Relaxed point defects in CdMg2Hg2Se5 (I-4m2)

Each is one defect in a periodic cell, named by the atoms that it adds and removes. Nearby atoms may have rearranged, and its site needn't be the most stable one. Unless it was free, the lattice is the bulk crystal's, which may come from another functional.

One Cd vacancy (Cd8Hg18Mg18Se45, net moment 1.2 μB), relaxed in r2SCAN+rVV10:
89
Lattice="12.8742 0 0 0 12.8742 0 -19.3113 -19.3113 15.0088" pbc="T T T"
Cd 0 4.205 0.047
Cd 4.273 4.273 0
Cd 8.601 4.273 0
Cd 4.273 8.601 0
Cd 8.601 8.601 0
Cd 0 8.669 0.047
Se 0 2.003 1.425
Se 0 10.871 1.425
Se 0 6.437 1.509
Se 4.288 6.437 1.541
Se 8.586 6.437 1.541
Se 4.289 2.134 1.554
Se 8.585 2.134 1.554
Se 4.289 10.74 1.554
Se 8.585 10.74 1.554
Mg -2.077 -2.116 2.876
Mg 2.077 -2.116 2.876
Mg 6.437 -2.139 2.946
Mg -2.077 2.116 2.876
Mg 2.077 2.116 2.876
Mg 6.437 2.139 2.946
Mg -2.13 6.437 2.936
Mg 2.13 6.437 2.936
Mg 6.437 6.437 2.944
Se -2.126 -4.271 4.337
Se 2.126 -4.271 4.337
Se -2.126 4.271 4.337
Se 2.126 4.271 4.337
Se 6.437 -4.289 4.367
Se -2.133 0 4.375
Se 2.133 0 4.375
Se 6.437 0 4.385
Se 6.437 4.289 4.367
Hg -4.265 -4.278 5.904
Hg 0 -4.282 5.932
Hg 4.265 -4.278 5.904
Hg -4.271 0 5.927
Hg 4.271 0 5.927
Hg -4.265 4.278 5.904
Hg 0 4.282 5.932
Hg 4.265 4.278 5.904
Hg 0 0 5.957
Se -8.592 -6.437 7.476
Se -4.282 -6.437 7.476
Se 0 -6.437 7.504
Se 0 -2.155 7.533
Se -8.587 -2.149 7.504
Se -4.288 -2.149 7.504
Se -8.587 2.149 7.504
Se -4.288 2.149 7.504
Se 0 2.155 7.533
Hg -10.715 -10.703 9.105
Hg -6.437 -10.709 9.082
Hg -2.159 -10.703 9.105
Hg -10.72 -6.437 9.077
Hg -6.437 -6.437 9.051
Hg -2.155 -6.437 9.077
Hg -10.715 -2.172 9.105
Hg -6.437 -2.166 9.082
Hg -2.159 -2.172 9.105
Se -10.726 -12.874 10.642
Se -6.437 -12.874 10.624
Se -2.148 -12.874 10.642
Se -6.437 -8.57 10.634
Se -6.437 -4.305 10.634
Se -10.708 -8.563 10.672
Se -2.166 -8.563 10.672
Se -10.708 -4.311 10.672
Se -2.166 -4.311 10.672
Mg -12.874 -12.874 12.065
Mg -8.576 -12.874 12.063
Mg -4.298 -12.874 12.063
Mg -12.874 -8.567 12.073
Mg -8.553 -8.514 12.133
Mg -4.321 -8.514 12.133
Mg -8.553 -4.36 12.133
Mg -4.321 -4.36 12.133
Mg -12.874 -4.307 12.073
Se -17.177 -15.022 13.455
Se -12.874 -15.023 13.468
Se -8.571 -15.022 13.455
Se -17.177 -10.726 13.455
Se -12.874 -10.725 13.468
Se -8.571 -10.726 13.455
Se -12.874 -6.437 13.5
Se -17.308 -6.437 13.584
Se -8.44 -6.437 13.584
Cd -15.107 -6.437 14.961
Cd -10.642 -6.437 14.961
